Relaxed structures from a DFT study of Mn on Ga's site at the threading screw (c-type) dislocation in GaN (P63mc)

They can include metastable forms and reference structures, such as a clean host or a free molecule. Learned potentials proposed many of the starting structures, and made any amorphous part.

The defect in the dipole's cell (Ga335MnN336, charge +2, net moment 4 μB), relaxed in r2SCAN:
672
Lattice="17.5781 -19.2567 2.5678 20.6375 19.2567 -2.5087 0 0 10.3674" pbc="T T T"
N 15.38 13.303 -1.401
N 16.968 10.537 -1.345
N 23.314 10.563 -1.305
N 24.896 13.329 -1.292
N 20.14 10.554 -1.247
N 18.545 13.316 -1.196
N 21.721 13.325 -1.164
N 20.113 16.086 -0.952
N 23.292 16.093 -0.991
Ga 13.754 8.702 -0.921
Ga 26.521 8.73 -0.884
Ga 15.349 11.453 -0.808
Ga 15.351 5.954 -0.662
Ga 24.92 5.989 -0.671
Ga 16.945 8.705 -0.689
Ga 23.329 8.728 -0.667
Ga 24.924 11.475 -0.732
Ga 20.137 8.719 -0.601
Ga 18.537 11.461 -0.625
Ga 21.731 11.47 -0.6
Ga 16.934 14.209 -0.583
Ga 18.545 5.966 -0.513
Ga 21.733 5.98 -0.513
Ga 20.126 14.213 -0.465
Ga 23.319 14.22 -0.51
Ga 16.959 3.216 -0.331
Ga 20.145 3.226 -0.28
Ga 23.322 3.246 -0.341
N 4.255 3.234 -0.243
Ga 18.516 16.956 -0.247
Ga 21.701 16.963 -0.226
Ga 12.214 0.476 -0.001
Ga 15.392 0.47 -0.018
Ga 18.571 0.472 -0.001
Ga 21.741 0.484 0.012
Ga 24.884 0.519 -0.006
N 32.816 3.224 0.026
N 7.5 3.224 0.072
Ga 2.634 2.287 0.237
N 9.306 0.32 0.279
Ga 23.383 -2.265 0.38
Ga 5.828 2.282 0.365
Ga 34.467 2.266 0.395
N 28.26 -3.166 0.475
Ga 13.833 -2.285 0.468
N 9.052 5.95 0.507
N 31.231 5.966 0.494
Ga 26.567 -2.251 0.62
Ga 31.261 2.323 0.717
N 29.571 3.228 0.694
N 10.62 8.704 0.693
N 29.658 8.732 0.741
Ga 24.98 -5.02 0.779
N 8.958 -3.152 0.774
N 10.732 3.215 0.819
N 7.432 -5.926 0.919
Ga 12.25 -5.036 0.897
Ga 10.653 -2.273 0.904
Ga 9.049 2.396 0.879
Ga 7.394 5.036 0.879
Ga 32.88 5.034 0.872
N 28.063 5.971 0.945
N 12.222 5.946 0.972
N 13.794 8.698 1.034
Ga 10.652 -7.775 1.139
Ga 26.569 -7.783 1.075
N 31.376 -3.164 1.13
Ga 8.985 7.784 1.149
N 26.486 8.734 1.071
N 15.393 11.44 1.145
Ga 28.153 -5.006 1.179
N 24.901 11.498 1.222
N 5.815 -3.165 1.318
Ga 29.708 5.047 1.345
N 15.376 5.923 1.294
N 24.905 5.955 1.283
N 16.967 8.689 1.265
N 23.316 8.722 1.287
N 18.555 11.465 1.329
Ga 29.741 -7.791 1.439
Ga 9.066 -4.995 1.359
N 13.802 3.144 1.433
N 26.5 3.173 1.358
Ga 10.583 5.038 1.393
N 18.555 5.934 1.442
N 21.733 5.948 1.442
N 20.141 8.707 1.352
N 21.727 11.481 1.353
N 16.977 14.224 1.371
N 23.309 14.253 1.444
Ga 7.478 -7.774 1.498
N 34.516 -3.166 1.507
Ga 29.733 -2.216 1.529
Ga 12.165 7.792 1.534
N 20.139 14.238 1.488
N 16.974 3.167 1.626
N 23.335 3.183 1.616
Ga 28.113 7.812 1.554
Ga 13.759 10.536 1.64
Ga 31.328 -5.039 1.671
N 7.175 -0.379 1.688
N 28.256 0.371 1.727
N 20.155 3.179 1.676
Ga 26.522 10.568 1.717
N 18.547 16.994 1.706
N 21.713 17.002 1.728
Ga 5.875 -5.037 1.785
N 4.167 -0.394 1.811
N 32.849 -0.368 1.845
Ga 26.528 5.062 1.828
Ga 15.351 7.786 1.835
Ga 15.373 13.252 1.83
Ga 7.399 -2.275 1.893
N 1.022 -0.409 1.854
N 36.06 -0.41 1.917
N 15.408 0.4 1.94
Ga 28.131 2.311 1.879
Ga 13.758 5.037 1.866
Ga 24.93 7.813 1.851
Ga 16.954 10.527 1.886
Ga 23.333 10.56 1.925
Ga 24.927 13.318 1.936
N 29.544 -0.279 2.038
N 12.244 0.319 1.963
N 18.587 0.419 1.955
N 21.776 0.425 1.968
N 24.981 0.414 1.954
Ga 18.547 7.792 1.993
Ga 21.739 7.806 1.999
Ga 20.141 10.547 1.983
Ga 18.545 13.285 2.033
Ga 32.9 -2.297 2.131
Ga 12.227 2.253 2.05
Ga 16.954 5.045 2.093
Ga 23.337 5.062 2.086
Ga 21.733 13.301 2.065
Ga 4.244 -2.284 2.193
N 2.623 2.349 2.192
Ga 20.147 5.052 2.16
Ga 23.318 16.054 2.237
N 15.398 -16.03 2.311
N 18.613 -16.024 2.254
N 17.013 -2.334 2.27
N 20.208 -2.326 2.256
N 23.414 -2.323 2.338
Ga 8.781 0.359 2.308
Ga 15.386 2.294 2.312
Ga 24.937 2.316 2.288
N 5.813 2.371 2.314
Ga 20.128 16.04 2.276
N 13.83 -2.35 2.422
Ga 18.566 2.301 2.392
Ga 21.751 2.31 2.394
N 34.442 2.343 2.353
N 17.002 -13.29 2.505
N 20.215 -13.287 2.512
N 18.612 -5.071 2.478
N 21.812 -5.063 2.528
N 18.609 -10.55 2.604
N 17.01 -7.812 2.625
N 20.213 -7.808 2.612
N 15.415 -5.076 2.575
N 26.648 -2.342 2.594
Ga 2.598 0.46 2.593
Ga 5.706 0.47 2.6
N 13.791 -13.29 2.66
N 23.428 -13.293 2.695
N 15.403 -10.552 2.684
N 21.817 -10.548 2.682
N 25.011 -5.051 2.734
Ga 13.856 -0.453 2.745
Ga 17.007 -0.452 2.693
Ga 20.182 -0.446 2.697
Ga 23.367 -0.434 2.727
Ga 34.479 0.442 2.68
Ga 31.354 0.539 2.698
Ga 37.654 0.452 2.666
N 31.236 2.419 2.687
Ga 17.019 -16.974 2.804
N 13.81 -7.81 2.791
N 23.414 -7.801 2.751
Ga 26.567 -0.435 2.753
N 8.98 2.227 2.849
N 7.434 5.04 2.833
N 32.85 5.072 2.827
N 25.017 -10.552 2.914
N 12.201 -10.537 2.913
N 12.223 -5.075 2.851
N 10.667 -2.362 2.874
N 26.602 -7.8 3.031
Ga 18.615 -3.202 2.971
Ga 21.8 -3.191 3.009
Ga 4.203 3.211 2.983
Ga 15.421 -14.226 3.131
Ga 18.609 -14.221 3.062
N 10.61 -7.768 3.097
N 28.201 -5.067 3.137
Ga 15.443 -3.209 3.057
Ga 10.808 -0.498 3.08
N 9.033 7.764 3.108
Ga 21.794 -14.221 3.151
Ga 17.017 -11.47 3.237
Ga 20.203 -11.466 3.239
Ga 17.027 -5.961 3.196
Ga 20.208 -5.953 3.176
Ga 24.996 -3.171 3.184
Ga 15.43 -8.718 3.338
Ga 18.614 -8.713 3.252
Ga 21.797 -8.708 3.319
Ga 23.389 -5.944 3.305
N 9.013 -4.979 3.321
Ga 12.296 -3.227 3.343
Ga 7.376 3.166 3.29
Ga 32.886 3.198 3.256
N 29.637 5.037 3.303
Ga 13.831 -11.467 3.391
Ga 23.385 -11.467 3.402
N 29.786 -7.8 3.396
Ga 13.851 -5.968 3.375
N 10.631 4.973 3.357
Ga 24.974 -8.711 3.534
N 7.436 -7.751 3.456
N 29.927 -2.496 3.467
N 12.206 7.756 3.492
N 28.07 7.797 3.51
Ga 12.24 -8.703 3.569
Ga 26.555 -5.955 3.6
N 31.417 -5.091 3.621
N 13.792 10.531 3.596
Ga 10.653 -11.46 3.69
Ga 10.654 -5.933 3.723
N 5.846 -4.976 3.743
Ga 28.187 -3.246 3.702
Ga 8.981 5.929 3.733
Ga 31.297 5.953 3.718
N 26.488 10.565 3.672
N 27.981 2.268 3.832
N 13.8 4.991 3.824
N 26.467 5.044 3.782
N 15.38 7.767 3.79
N 24.898 7.803 3.805
N 16.968 10.537 3.839
N 15.38 13.302 3.783
Ga 9.064 -8.693 3.903
Ga 28.15 -8.713 3.864
N 7.427 -2.159 3.853
Ga 29.653 3.226 3.925
N 18.555 7.78 3.945
Ga 10.574 8.701 3.921
N 20.14 10.553 3.936
N 23.314 10.563 3.879
N 24.895 13.329 3.891
Ga 29.75 -5.974 4.024
Ga 9.066 -3.162 3.986
N 12.254 2.189 3.999
Ga 10.608 3.169 4.043
N 16.97 5.013 4.047
N 23.309 5.04 4.038
N 21.727 7.795 3.952
Ga 29.705 8.721 3.969
N 18.547 13.313 3.988
N 21.721 13.325 4.02
Ga 7.477 -5.93 4.146
N 32.988 -2.274 4.077
N 4.253 -2.232 4.148
Ga 29.721 -0.729 4.117
N 20.143 5.027 4.113
N 24.88 2.285 4.238
Ga 12.164 5.943 4.2
Ga 28.107 5.979 4.174
N 20.115 16.085 4.232
N 23.291 16.093 4.193
N 15.388 2.248 4.266
N 18.562 2.265 4.346
N 21.731 2.275 4.347
Ga 13.754 8.702 4.262
Ga 26.521 8.73 4.3
Ga 31.396 -3.316 4.381
Ga 15.348 11.452 4.376
Ga 5.889 -3.178 4.545
N 2.642 0.501 4.546
N 5.84 0.536 4.53
Ga 15.352 5.955 4.522
Ga 24.92 5.991 4.512
Ga 16.945 8.705 4.495
Ga 23.329 8.729 4.517
Ga 24.924 11.475 4.451
N 16.973 -0.489 4.647
N 34.493 0.478 4.632
N 37.671 0.491 4.62
Ga 26.503 3.263 4.58
Ga 20.137 8.718 4.583
Ga 18.538 11.459 4.56
Ga 21.731 11.47 4.584
Ga 16.937 14.204 4.603
Ga 34.528 -3.237 4.732
N 13.762 -0.5 4.7
N 20.158 -0.482 4.651
N 23.318 -0.477 4.68
N 26.409 -0.47 4.714
N 31.301 0.368 4.662
Ga 13.762 3.21 4.661
Ga 18.545 5.966 4.671
Ga 21.733 5.98 4.671
Ga 20.127 14.212 4.719
Ga 23.319 14.22 4.673
N 17.006 -16.918 4.761
Ga 23.323 3.247 4.841
N 18.598 -3.226 4.926
Ga 7.476 -0.405 4.931
Ga 28.013 0.523 4.899
N 4.249 3.24 4.94
Ga 16.96 3.216 4.853
Ga 20.145 3.227 4.903
Ga 18.518 16.956 4.935
N 18.607 -14.176 5.016
N 15.388 -3.229 5.013
N 21.806 -3.222 4.966
Ga 4.246 -0.453 5.049
N 10.427 -0.351 5.037
Ga 21.702 16.964 4.958
N 15.405 -14.183 5.086
N 21.807 -14.171 5.104
N 20.213 -5.964 5.131
N 25.019 -3.214 5.145
Ga 1.054 -0.463 5.083
Ga 32.914 -0.536 5.069
Ga 36.088 -0.478 5.141
N 17.007 -11.444 5.191
N 20.212 -11.44 5.192
N 18.611 -8.704 5.206
N 17.004 -5.966 5.151
Ga 12.197 0.483 5.206
Ga 15.385 0.471 5.17
Ga 18.567 0.471 5.183
Ga 21.736 0.484 5.194
Ga 24.877 0.519 5.171
N 32.797 3.184 5.22
N 13.805 -11.446 5.346
N 15.404 -8.705 5.292
N 21.818 -8.707 5.273
N 13.793 -5.96 5.331
N 23.422 -5.963 5.262
N 12.157 -3.2 5.305
N 7.492 3.227 5.255
N 23.417 -11.456 5.356
N 9.241 0.418 5.403
Ga 2.63 2.288 5.42
Ga 15.421 -16.061 5.537
Ga 18.603 -16.05 5.482
N 12.199 -8.702 5.525
N 25.018 -8.718 5.491
Ga 17.007 -2.284 5.499
Ga 20.194 -2.279 5.483
N 10.61 -11.463 5.646
N 26.62 -5.957 5.559
Ga 23.38 -2.264 5.562
Ga 5.819 2.288 5.553
Ga 34.463 2.252 5.575
Ga 17.015 -13.302 5.734
Ga 20.197 -13.296 5.741
N 10.589 -5.935 5.681
Ga 18.611 -5.036 5.708
N 28.245 -3.174 5.662
Ga 13.823 -2.283 5.652
N 9.053 5.949 5.691
N 31.235 5.961 5.674
Ga 18.61 -10.545 5.834
N 28.199 -8.727 5.822
Ga 20.206 -7.789 5.842
Ga 15.427 -5.038 5.806
Ga 21.797 -5.03 5.757
Ga 26.56 -2.24 5.792
Ga 31.273 2.145 5.844
Ga 13.838 -13.301 5.891
Ga 23.382 -13.308 5.92
Ga 15.426 -10.547 5.914
Ga 21.796 -10.545 5.911
N 9.021 -8.699 5.859
Ga 17.02 -7.792 5.856
N 29.637 3.183 5.885
N 10.621 8.705 5.877
N 29.66 8.726 5.925
Ga 13.834 -7.792 6.021
Ga 23.391 -7.786 5.98
N 29.791 -5.953 5.982
Ga 24.978 -5.019 5.961
N 8.943 -3.147 5.961
N 10.735 3.215 6.016
Ga 32.87 5.005 6.045
Ga 24.98 -10.553 6.143
Ga 12.242 -10.544 6.141
N 7.429 -5.926 6.102
Ga 12.243 -5.028 6.081
Ga 10.632 -2.267 6.118
Ga 9.042 2.396 6.072
Ga 7.392 5.038 6.063
N 28.076 5.954 6.128
N 12.223 5.947 6.156
N 13.794 8.7 6.218
Ga 10.652 -7.774 6.324
Ga 26.567 -7.785 6.259
N 31.377 -3.165 6.317
Ga 8.986 7.784 6.333
N 26.49 8.727 6.255
N 15.391 11.447 6.329
Ga 28.148 -5.01 6.364
N 16.966 8.69 6.449
N 24.901 11.494 6.406
Ga 9.061 -4.995 6.544
N 5.813 -3.165 6.503
N 26.506 3.174 6.537
Ga 29.727 5.02 6.517
N 15.374 5.922 6.479
N 24.908 5.954 6.467
N 20.14 8.708 6.536
N 23.316 8.72 6.47
N 18.553 11.468 6.513
N 21.726 11.481 6.537
Ga 29.74 -7.792 6.623
N 13.8 3.138 6.622
Ga 10.585 5.038 6.584
N 18.554 5.934 6.626
N 21.733 5.948 6.626
N 16.973 14.233 6.557
N 23.309 14.252 6.628
Ga 7.477 -7.773 6.682
N 34.522 -3.176 6.691
Ga 29.73 -2.226 6.691
Ga 12.166 7.793 6.718
Ga 28.119 7.801 6.735
N 20.137 14.239 6.672
N 16.974 3.166 6.81
N 23.336 3.185 6.798
Ga 13.758 10.539 6.824
Ga 31.327 -5.043 6.855
N 7.165 -0.378 6.866
N 28.264 0.392 6.879
N 20.155 3.18 6.859
Ga 26.523 10.563 6.9
N 18.545 16.998 6.889
N 21.713 17.003 6.912
Ga 5.873 -5.036 6.969
N 1.025 -0.409 7.038
N 4.167 -0.392 7
N 32.899 -0.391 7.027
Ga 28.14 2.324 7.049
Ga 26.532 5.061 7.01
Ga 15.35 7.786 7.019
Ga 24.931 7.812 7.034
Ga 15.369 13.26 7.015
Ga 7.392 -2.262 7.081
N 36.073 -0.41 7.1
N 15.407 0.395 7.125
N 18.586 0.419 7.139
N 24.966 0.422 7.137
Ga 13.756 5.033 7.051
Ga 16.952 10.53 7.069
Ga 23.333 10.559 7.109
Ga 24.925 13.314 7.119
N 12.234 0.291 7.154
N 21.771 0.427 7.151
Ga 12.231 2.228 7.242
Ga 18.546 7.793 7.176
Ga 21.738 7.806 7.183
Ga 20.14 10.548 7.167
Ga 18.541 13.289 7.218
Ga 21.731 13.301 7.249
Ga 32.91 -2.302 7.318
N 29.47 -0.253 7.269
Ga 16.954 5.044 7.277
Ga 20.147 5.053 7.343
Ga 23.337 5.063 7.269
N 18.61 -16.024 7.437
Ga 4.244 -2.283 7.376
N 20.208 -2.326 7.439
N 2.62 2.35 7.376
Ga 23.318 16.054 7.42
N 15.394 -16.035 7.495
N 17.015 -2.336 7.453
N 23.412 -2.32 7.522
Ga 8.802 0.347 7.5
Ga 15.386 2.29 7.497
Ga 24.938 2.323 7.472
N 34.44 2.34 7.538
N 5.806 2.372 7.502
Ga 20.126 16.042 7.459
N 13.833 -2.362 7.604
Ga 18.566 2.301 7.576
Ga 21.751 2.311 7.578
N 17 -13.293 7.689
N 20.213 -13.286 7.695
N 18.613 -5.072 7.662
N 21.813 -5.063 7.712
N 13.786 -13.303 7.847
N 18.609 -10.551 7.788
N 17.01 -7.815 7.809
N 20.214 -7.808 7.795
N 15.418 -5.081 7.759
N 26.643 -2.329 7.771
Ga 2.6 0.461 7.777
Ga 5.715 0.469 7.783
N 23.428 -13.291 7.877
N 15.401 -10.558 7.868
N 21.818 -10.547 7.865
N 23.416 -7.8 7.934
N 25.012 -5.048 7.917
Ga 13.846 -0.463 7.925
Ga 17.006 -0.454 7.876
Ga 20.179 -0.446 7.881
Ga 23.356 -0.433 7.912
Ga 26.518 -0.434 7.944
Ga 34.489 0.436 7.864
Mn 31.416 0.534 7.918
Ga 37.659 0.453 7.85
N 31.209 2.355 7.921
Ga 17.017 -16.976 7.988
N 13.813 -7.818 7.974
N 12.232 -5.094 8.033
N 8.964 2.262 8.037
N 7.424 5.056 8.017
N 32.839 5.063 8.002
N 25.018 -10.55 8.099
N 12.201 -10.542 8.097
N 10.682 -2.425 8.074
Ga 18.608 -14.221 8.245
N 26.605 -7.795 8.215
Ga 15.446 -3.213 8.239
Ga 18.616 -3.203 8.154
Ga 21.8 -3.192 8.193
Ga 4.199 3.213 8.166
Ga 15.419 -14.231 8.315
Ga 21.792 -14.218 8.334
N 10.611 -7.775 8.28
N 28.204 -5.051 8.323
Ga 10.716 -0.542 8.275
N 9.033 7.768 8.291
Ga 17.017 -11.473 8.421
Ga 20.203 -11.465 8.422
Ga 18.615 -8.714 8.436
Ga 17.029 -5.964 8.38
Ga 20.209 -5.953 8.36
Ga 24.995 -3.17 8.366
Ga 32.883 3.196 8.435
Ga 15.432 -8.724 8.522
Ga 21.798 -8.707 8.502
Ga 23.39 -5.943 8.489
N 9.011 -4.998 8.503
Ga 12.309 -3.248 8.535
Ga 7.373 3.181 8.464
N 10.629 4.976 8.543
N 29.635 5.029 8.479
Ga 13.828 -11.476 8.574
Ga 23.385 -11.465 8.585
N 7.435 -7.758 8.639
N 29.786 -7.795 8.579
Ga 13.856 -5.978 8.559
N 29.925 -2.445 8.646
Ga 24.976 -8.709 8.718
N 12.206 7.756 8.676
N 28.07 7.795 8.692
Ga 12.242 -8.708 8.753
Ga 26.559 -5.949 8.784
N 31.412 -5.076 8.805
N 13.793 10.531 8.779
Ga 10.655 -11.468 8.873
Ga 10.658 -5.941 8.904
N 5.845 -4.985 8.926
Ga 28.188 -3.227 8.883
Ga 8.978 5.932 8.914
Ga 31.291 5.947 8.903
N 26.489 10.564 8.856
Ga 28.151 -8.711 9.048
N 7.431 -2.183 9.039
N 27.964 2.249 9.004
N 13.798 4.989 9.007
N 26.467 5.039 8.966
N 15.379 7.766 8.974
N 24.899 7.802 8.988
Ga 9.065 -8.698 9.086
Ga 29.613 3.229 9.126
N 18.555 7.78 9.129
N 21.727 7.795 9.136
Ga 10.574 8.702 9.104
Ga 29.749 -5.968 9.21
Ga 9.077 -3.183 9.16
N 12.241 2.181 9.188
Ga 10.569 3.151 9.188
N 16.97 5.013 9.231
N 23.309 5.038 9.222
Ga 29.704 8.72 9.152
Ga 7.476 -5.938 9.33
N 4.255 -2.236 9.331
N 32.979 -2.25 9.273
Ga 29.733 -0.678 9.299
N 20.143 5.027 9.296
N 15.386 2.248 9.45
N 24.879 2.283 9.423
Ga 12.16 5.94 9.383
Ga 28.105 5.98 9.357
N 18.562 2.265 9.53
N 21.731 2.275 9.531
Ga 31.389 -3.299 9.564
Ga 5.888 -3.188 9.726
N 2.649 0.499 9.73
N 5.868 0.522 9.721
N 16.979 -0.49 9.831
N 20.163 -0.482 9.835
N 31.298 0.511 9.79
N 34.49 0.488 9.824
N 37.672 0.492 9.805
Ga 13.755 3.209 9.84
Ga 26.498 3.26 9.769
N 17.005 -16.917 9.945
Ga 34.522 -3.225 9.918
N 13.778 -0.507 9.883
N 23.326 -0.477 9.864
N 26.431 -0.468 9.893
N 18.602 -3.227 10.109
N 21.809 -3.221 10.149
Ga 7.51 -0.439 10.094
Ga 28.01 0.549 10.129
N 18.605 -14.176 10.2
N 15.395 -3.232 10.196
Ga 4.256 -0.457 10.229
Ga 32.897 -0.491 10.245
N 15.403 -14.184 10.27
N 21.804 -14.169 10.288
N 17.006 -5.968 10.334
N 20.214 -5.964 10.314
N 25.024 -3.212 10.327
Ga 1.056 -0.463 10.266
Ga 36.087 -0.476 10.327
N 10.499 -0.43 10.263
N 17.006 -11.445 10.374
N 20.211 -11.439 10.376
N 18.611 -8.705 10.389
N 23.423 -5.961 10.445
N 13.802 -11.45 10.529
N 23.414 -11.45 10.54
N 15.405 -8.709 10.476
N 21.818 -8.704 10.457
N 13.799 -5.967 10.515
N 12.18 -3.218 10.497
Ga 15.42 -16.062 10.72
Ga 18.602 -16.049 10.665
N 12.2 -8.705 10.709
N 25.019 -8.716 10.674
N 26.624 -5.954 10.743
Ga 17.011 -2.284 10.682
Ga 20.196 -2.279 10.667
N 10.609 -11.468 10.831
Ga 17.013 -13.303 10.918
Ga 20.195 -13.295 10.924
N 10.593 -5.939 10.864
Ga 18.612 -5.036 10.891
Ga 21.798 -5.03 10.941
Ga 18.608 -10.545 11.018
N 9.021 -8.701 11.043
N 28.2 -8.726 11.005
Ga 17.02 -7.793 11.039
Ga 20.206 -7.788 11.026
Ga 15.429 -5.041 10.989
Ga 13.832 -13.306 11.069
Ga 23.376 -13.3 11.104
Ga 15.425 -10.55 11.097
Ga 21.794 -10.542 11.095
Ga 13.836 -7.796 11.205
Ga 23.391 -7.785 11.163
N 29.794 -5.953 11.165
Ga 24.979 -10.551 11.326
Ga 12.241 -10.547 11.324
